Relaxed point defects in CaNiSi2O6 (C2/c)

Each is one defect in a periodic cell, named by the atoms that it adds and removes. Nearby atoms may have rearranged, and its site needn't be the most stable one. Unless it was free, the lattice is the bulk crystal's, which may come from another functional.

One Ni vacancy (Ca12Ni11O72Si24, net moment 4 μB), relaxed in r2SCAN+U:
119
Lattice="1.4363 -8.8914 -5.0393 -5.453 -8.8914 -15.1128 12.6344 -8.8914 -10.0835" pbc="T T T"
Si 5.493 -23.068 -26.57
O 8.61 -22.466 -25.16
O 5.719 -22.109 -25.214
O 3.221 -21.441 -24.469
O 8.259 -20.034 -24.361
Si 4.771 -21.406 -24.049
Ni 6.821 -18.638 -23.976
Si 8.845 -21.423 -23.869
O 5.36 -20.003 -23.587
O 10.398 -21.46 -23.417
O 5.545 -17.04 -23.4
O 3.025 -17.62 -22.614
O 7.389 -18.591 -21.986
O 7.595 -15.622 -21.766
O 2.645 -19.998 -21.731
Si 8.937 -18.631 -21.557
Si -0.855 -18.521 -21.544
Ca 6.086 -20.44 -21.418
Ni 6.106 -17.015 -21.42
Ca 1.223 -15.972 -21.42
Si 3.265 -18.608 -21.276
O 9.556 -20.025 -21.105
O 4.642 -15.593 -21.08
O 4.813 -18.577 -20.844
O 9.184 -17.642 -20.218
O -0.511 -17.549 -20.198
O 2.347 -17.938 -20.06
O -3.084 -17.003 -19.545
O 6.663 -17.04 -19.439
O 2.01 -15.523 -19.243
Si 8.219 -16.991 -19.024
Si -1.527 -16.934 -19.043
Ca 5.399 -15.123 -18.962
Ni 5.39 -18.633 -18.856
Ni 0.523 -14.148 -18.878
Si 2.537 -16.929 -18.733
O 8.792 -15.583 -18.555
O -0.983 -15.538 -18.525
O -0.733 -12.649 -18.294
O 4.093 -16.993 -18.228
O 8.467 -17.982 -17.69
O 11.333 -17.609 -17.577
O 3.572 -13.484 -17.649
O -3.28 -13.224 -17.591
O 6.452 -13.21 -17.634
O 10.865 -14.178 -16.912
O 1.067 -14.108 -16.881
O 6.027 -15.591 -16.772
Si 2.614 -14.131 -16.458
Ca -0.22 -15.983 -16.356
Ca 9.547 -16.037 -16.389
Ni 9.552 -12.563 -16.414
Si -3.045 -14.204 -16.251
Si 6.673 -14.186 -16.287
Ni -0.224 -12.527 -16.331
O -1.742 -11.061 -16.055
O 3.195 -15.537 -15.991
O 8.226 -14.183 -15.89
O -1.502 -14.112 -15.809
O 5.745 -13.507 -15.099
O 2.864 -13.126 -15.133
O 10.073 -12.686 -14.468
O 0.362 -12.54 -14.344
O 10.302 -15.592 -14.231
O 5.419 -11.108 -14.229
Si 11.61 -12.575 -14.011
Ni 8.82 -14.179 -13.885
Si 1.918 -12.498 -13.91
Ca 8.932 -10.722 -13.901
Ca 3.958 -15.097 -13.837
Ni -0.94 -14.154 -13.841
Si 6.008 -12.507 -13.754
Ca -0.948 -10.678 -13.844
O 2.508 -11.116 -13.399
O 7.559 -12.555 -13.345
O 11.904 -13.54 -12.656
O -2.773 -9.068 -12.686
O 2.169 -13.565 -12.633
O 5.059 -13.177 -12.576
O 0.084 -8.661 -12.544
O 9.401 -14.121 -11.897
O 4.521 -9.656 -11.855
O 9.576 -11.144 -11.714
O -0.131 -11.069 -11.638
Si 6.075 -9.737 -11.455
Ni 8.117 -12.534 -11.348
Ni 3.223 -8.038 -11.318
Si 10.154 -9.748 -11.226
Si 0.428 -9.637 -11.198
Ca 3.121 -11.384 -11.05
O 6.659 -11.133 -10.979
O 1.993 -9.452 -10.898
O 11.709 -9.673 -10.827
O 6.33 -8.71 -10.141
O 9.195 -9.109 -10.027
O -0.514 -8.997 -9.995
O 3.829 -7.945 -9.533
O -0.938 -6.648 -9.151
O 4.125 -11.098 -9.039
Si 5.343 -8.025 -8.992
Ca 7.315 -10.712 -8.791
Si 9.444 -8.1 -8.705
Si -0.319 -8.023 -8.641
O 5.945 -6.644 -8.476
O 1.198 -7.949 -8.107
O 5.539 -8.994 -7.636
O 3.031 -9.456 -6.73
O 3.272 -6.658 -6.643
Si -0.214 -5.331 -6.42
Ni 1.799 -8.051 -6.315
Si 3.849 -5.244 -6.183
O 0.413 -6.74 -5.915
O 5.398 -5.214 -5.75
O -0.008 -4.378 -5.065
O 2.891 -4.609 -4.986
Ca 1.066 -6.235 -3.729
Si 3.18 -3.648 -3.627
O -0.535 -2.242 -3.557
Ca 0.483 -2.507 -1.542
